Relaxed structures from a DFT study of CH2CNC adsorbed on Rh(111)

They can include metastable forms and reference structures, such as a clean host or a free molecule. Learned potentials proposed many of the starting structures, and made any amorphous part.

A slab (C3H2NRh64), relaxed in rev-vdW-DF2 with the first 32 atoms held:
70
Lattice="10.7803 0 0 -5.3901 9.336 0 0 0 25" pbc="T T F"
Rh 0 1.556 6
Rh 2.695 1.556 6
Rh 5.39 1.556 6
Rh 8.085 1.556 6
Rh -1.347 3.89 6
Rh 1.347 3.89 6
Rh 4.043 3.89 6
Rh 6.738 3.89 6
Rh -2.695 6.224 6
Rh 0 6.224 6
Rh 2.695 6.224 6
Rh 5.39 6.224 6
Rh -4.043 8.558 6
Rh -1.348 8.558 6
Rh 1.348 8.558 6
Rh 4.043 8.558 6
Rh 1.347 0.778 8.2
Rh 4.043 0.778 8.2
Rh 6.738 0.778 8.2
Rh 9.433 0.778 8.2
Rh 0 3.112 8.2
Rh 2.695 3.112 8.2
Rh 5.39 3.112 8.2
Rh 8.085 3.112 8.2
Rh -1.347 5.446 8.2
Rh 1.347 5.446 8.2
Rh 4.043 5.446 8.2
Rh 6.738 5.446 8.2
Rh -2.695 7.78 8.2
Rh 0 7.78 8.2
Rh 2.695 7.78 8.2
Rh 5.39 7.78 8.2
Rh 4.053 7.001 10.348
Rh 2.701 0.001 10.362
Rh 5.387 0.005 10.372
Rh 8.083 0.006 10.367
Rh 10.776 0.005 10.355
Rh -1.351 2.348 10.379
Rh 1.343 2.343 10.373
Rh 6.733 2.34 10.364
Rh 4.038 2.355 10.377
Rh -2.693 4.662 10.383
Rh -0.014 4.674 10.366
Rh 2.694 4.679 10.352
Rh 5.381 4.669 10.375
Rh -4.037 6.992 10.363
Rh -1.344 6.994 10.365
Rh 1.344 6.992 10.375
Rh -0.018 1.511 12.522
Rh 2.696 1.511 12.522
Rh 5.373 1.574 12.541
Rh 8.071 1.568 12.531
Rh 1.304 3.793 12.538
Rh 6.708 3.892 12.546
Rh -2.71 6.239 12.523
Rh 5.419 6.253 12.525
Rh -1.339 8.546 12.539
Rh -4.043 8.559 12.524
Rh 1.341 8.595 12.541
Rh 4.047 8.573 12.535
Rh 0.014 6.25 12.649
Rh 2.702 6.335 12.563
Rh -1.392 3.886 12.662
Rh 4.044 3.899 12.689
C 2.629 4.808 13.778
C 0.354 4.985 14.196
N 1.607 4.543 14.613
C -0.863 4.367 14.683
H -1.647 5.046 15.035
H -0.735 3.471 15.305

A slab (C3H2NRh64), relaxed in rev-vdW-DF2 with the first 32 atoms held:
70
Lattice="10.7803 0 0 -5.3901 9.336 0 0 0 25" pbc="T T F"
Rh 0 1.556 6
Rh 2.695 1.556 6
Rh 5.39 1.556 6
Rh 8.085 1.556 6
Rh -1.347 3.89 6
Rh 1.347 3.89 6
Rh 4.043 3.89 6
Rh 6.738 3.89 6
Rh -2.695 6.224 6
Rh 0 6.224 6
Rh 2.695 6.224 6
Rh 5.39 6.224 6
Rh -4.043 8.558 6
Rh -1.348 8.558 6
Rh 1.348 8.558 6
Rh 4.043 8.558 6
Rh 1.347 0.778 8.2
Rh 4.043 0.778 8.2
Rh 6.738 0.778 8.2
Rh 9.433 0.778 8.2
Rh 0 3.112 8.2
Rh 2.695 3.112 8.2
Rh 5.39 3.112 8.2
Rh 8.085 3.112 8.2
Rh -1.347 5.446 8.2
Rh 1.347 5.446 8.2
Rh 4.043 5.446 8.2
Rh 6.738 5.446 8.2
Rh -2.695 7.78 8.2
Rh 0 7.78 8.2
Rh 2.695 7.78 8.2
Rh 5.39 7.78 8.2
Rh -1.361 7.002 10.348
Rh 5.388 0.001 10.36
Rh 8.089 0.003 10.367
Rh 10.77 0.005 10.381
Rh -1.34 2.347 10.388
Rh 1.335 2.328 10.377
Rh 4.032 2.337 10.365
Rh 6.745 2.338 10.362
Rh -2.692 4.668 10.373
Rh -0.011 4.675 10.356
Rh 2.694 4.672 10.366
Rh 5.389 4.672 10.368
Rh 1.343 7 10.372
Rh 4.03 6.998 10.381
Rh 6.727 7 10.369
Rh -2.708 9.331 10.358
Rh 2.725 1.514 12.527
Rh 5.391 1.564 12.524
Rh 8.067 1.559 12.53
Rh 1.411 3.794 12.534
Rh 4.089 3.876 12.532
Rh 6.758 3.897 12.537
Rh -2.698 6.228 12.525
Rh 5.372 6.218 12.539
Rh -4.051 8.546 12.534
Rh 4.022 8.544 12.533
Rh -1.357 8.568 12.53
Rh 1.345 8.614 12.534
Rh -0.035 6.316 12.585
Rh 0.001 1.517 12.664
Rh -1.345 3.921 12.656
Rh 2.688 6.234 12.709
C 1.198 5.439 13.817
C -0.087 3.538 14.201
N 0.943 4.396 14.612
C -0.162 2.183 14.7
H 9.633 1.831 15.024
H 0.67 1.847 15.334

A slab (C3H2NRh64), relaxed in rev-vdW-DF2 with the first 32 atoms held:
70
Lattice="10.7803 0 0 -5.3901 9.336 0 0 0 25" pbc="T T F"
Rh 0 1.556 6
Rh 2.695 1.556 6
Rh 5.39 1.556 6
Rh 8.085 1.556 6
Rh -1.347 3.89 6
Rh 1.347 3.89 6
Rh 4.043 3.89 6
Rh 6.738 3.89 6
Rh -2.695 6.224 6
Rh 0 6.224 6
Rh 2.695 6.224 6
Rh 5.39 6.224 6
Rh -4.043 8.558 6
Rh -1.348 8.558 6
Rh 1.348 8.558 6
Rh 4.043 8.558 6
Rh 1.347 0.778 8.2
Rh 4.043 0.778 8.2
Rh 6.738 0.778 8.2
Rh 9.433 0.778 8.2
Rh 0 3.112 8.2
Rh 2.695 3.112 8.2
Rh 5.39 3.112 8.2
Rh 8.085 3.112 8.2
Rh -1.347 5.446 8.2
Rh 1.347 5.446 8.2
Rh 4.043 5.446 8.2
Rh 6.738 5.446 8.2
Rh -2.695 7.78 8.2
Rh 0 7.78 8.2
Rh 2.695 7.78 8.2
Rh 5.39 7.78 8.2
Rh -1.352 7.012 10.346
Rh 4.038 7.013 10.349
Rh -0.006 0.017 10.366
Rh 2.692 0.015 10.366
Rh 4.034 2.335 10.367
Rh 6.733 2.333 10.364
Rh 9.428 2.336 10.365
Rh 1.344 2.356 10.395
Rh -2.693 4.672 10.359
Rh 0.013 4.665 10.376
Rh 2.673 4.663 10.373
Rh 5.378 4.672 10.36
Rh -4.048 7.012 10.358
Rh 1.343 7.006 10.351
Rh 0 9.329 10.373
Rh 2.684 9.327 10.378
Rh 5.395 1.545 12.54
Rh 8.066 1.547 12.536
Rh -0.018 1.563 12.534
Rh 2.698 1.56 12.541
Rh -1.39 3.884 12.528
Rh 4.068 3.877 12.529
Rh 6.728 3.889 12.524
Rh -2.724 6.23 12.529
Rh -0.095 6.211 12.535
Rh 2.774 6.199 12.532
Rh 5.4 6.23 12.531
Rh -4.054 8.563 12.528
Rh -1.398 8.581 12.525
Rh 4.072 8.579 12.529
Rh 1.336 8.573 12.695
Rh 1.342 3.872 12.865
C 1.347 6.899 13.733
C 1.316 4.868 14.591
N 1.33 6.131 14.888
C 1.306 3.531 15
H 0.374 3.083 15.36
H 2.226 3.078 15.383

A slab (C3H2NRh64), relaxed in rev-vdW-DF2 with the first 32 atoms held:
70
Lattice="10.7803 0 0 -5.3901 9.336 0 0 0 25" pbc="T T F"
Rh 0 1.556 6
Rh 2.695 1.556 6
Rh 5.39 1.556 6
Rh 8.085 1.556 6
Rh -1.347 3.89 6
Rh 1.347 3.89 6
Rh 4.043 3.89 6
Rh 6.738 3.89 6
Rh -2.695 6.224 6
Rh 0 6.224 6
Rh 2.695 6.224 6
Rh 5.39 6.224 6
Rh -4.043 8.558 6
Rh -1.348 8.558 6
Rh 1.348 8.558 6
Rh 4.043 8.558 6
Rh 1.347 0.778 8.2
Rh 4.043 0.778 8.2
Rh 6.738 0.778 8.2
Rh 9.433 0.778 8.2
Rh 0 3.112 8.2
Rh 2.695 3.112 8.2
Rh 5.39 3.112 8.2
Rh 8.085 3.112 8.2
Rh -1.347 5.446 8.2
Rh 1.347 5.446 8.2
Rh 4.043 5.446 8.2
Rh 6.738 5.446 8.2
Rh -2.695 7.78 8.2
Rh 0 7.78 8.2
Rh 2.695 7.78 8.2
Rh 5.39 7.78 8.2
Rh 1.337 2.332 10.357
Rh 4.04 2.335 10.359
Rh 6.732 2.334 10.361
Rh 9.425 2.333 10.359
Rh -0.003 4.676 10.361
Rh 2.689 4.688 10.382
Rh 5.383 4.679 10.363
Rh 8.077 4.675 10.359
Rh -1.352 7.007 10.366
Rh 1.349 7.021 10.38
Rh 4.043 7.017 10.363
Rh 6.725 7.006 10.365
Rh -2.705 9.331 10.368
Rh 0.005 9.33 10.378
Rh 2.69 9.33 10.375
Rh 5.381 9.33 10.376
Rh -0.005 1.573 12.534
Rh 2.68 1.556 12.525
Rh 5.364 1.572 12.523
Rh 8.073 1.617 12.517
Rh -1.355 3.901 12.527
Rh 1.324 3.866 12.527
Rh 4.03 3.855 12.521
Rh 6.732 3.897 12.53
Rh -2.702 6.228 12.536
Rh -0.044 6.216 12.529
Rh -4.045 8.576 12.532
Rh -1.371 8.561 12.534
Rh 2.621 6.162 12.558
Rh 5.444 6.178 12.631
Rh 1.282 8.588 12.697
Rh 4.015 8.663 12.694
C 4.108 6.894 13.77
C 2.712 8.361 14.274
N 3.14 7.071 14.673
C 1.602 9.041 14.817
H 7.005 0.791 14.936
H 0.969 8.495 15.526

A slab (C3H2NRh64), relaxed in rev-vdW-DF2 with the first 32 atoms held:
70
Lattice="10.7803 0 0 -5.3901 9.336 0 0 0 25" pbc="T T F"
Rh 0 1.556 6
Rh 2.695 1.556 6
Rh 5.39 1.556 6
Rh 8.085 1.556 6
Rh -1.347 3.89 6
Rh 1.347 3.89 6
Rh 4.043 3.89 6
Rh 6.738 3.89 6
Rh -2.695 6.224 6
Rh 0 6.224 6
Rh 2.695 6.224 6
Rh 5.39 6.224 6
Rh -4.043 8.558 6
Rh -1.348 8.558 6
Rh 1.348 8.558 6
Rh 4.043 8.558 6
Rh 1.347 0.778 8.2
Rh 4.043 0.778 8.2
Rh 6.738 0.778 8.2
Rh 9.433 0.778 8.2
Rh 0 3.112 8.2
Rh 2.695 3.112 8.2
Rh 5.39 3.112 8.2
Rh 8.085 3.112 8.2
Rh -1.347 5.446 8.2
Rh 1.347 5.446 8.2
Rh 4.043 5.446 8.2
Rh 6.738 5.446 8.2
Rh -2.695 7.78 8.2
Rh 0 7.78 8.2
Rh 2.695 7.78 8.2
Rh 5.39 7.78 8.2
Rh -1.347 2.351 10.344
Rh 2.693 0 10.366
Rh 8.068 -0.001 10.373
Rh 10.769 0.006 10.365
Rh 1.345 2.344 10.36
Rh 4.046 2.328 10.378
Rh 6.739 2.339 10.352
Rh -0.006 4.682 10.365
Rh 2.696 4.678 10.364
Rh 5.397 4.659 10.378
Rh 8.077 4.662 10.375
Rh -1.357 7.006 10.367
Rh 1.341 7.018 10.373
Rh 4.037 7.003 10.372
Rh 6.731 7.001 10.366
Rh 0.002 9.331 10.375
Rh 8.181 1.527 12.547
Rh 0.013 1.571 12.537
Rh 2.651 1.566 12.527
Rh 5.297 1.557 12.53
Rh -1.317 3.919 12.529
Rh 1.337 3.909 12.526
Rh 3.993 3.923 12.527
Rh -2.718 6.211 12.537
Rh -0.007 6.245 12.528
Rh 5.392 6.215 12.539
Rh 2.681 6.254 12.538
Rh -1.387 8.543 12.539
Rh -4.057 8.555 12.527
Rh 4.053 8.55 12.538
Rh 6.726 3.891 12.69
Rh 1.334 8.587 12.71
C 6.812 2.217 13.788
C 6.395 0.023 14.575
N 6.148 1.424 14.598
H 1.079 7.539 15.664
C 0.932 8.617 15.694
H 0.746 9.095 16.66
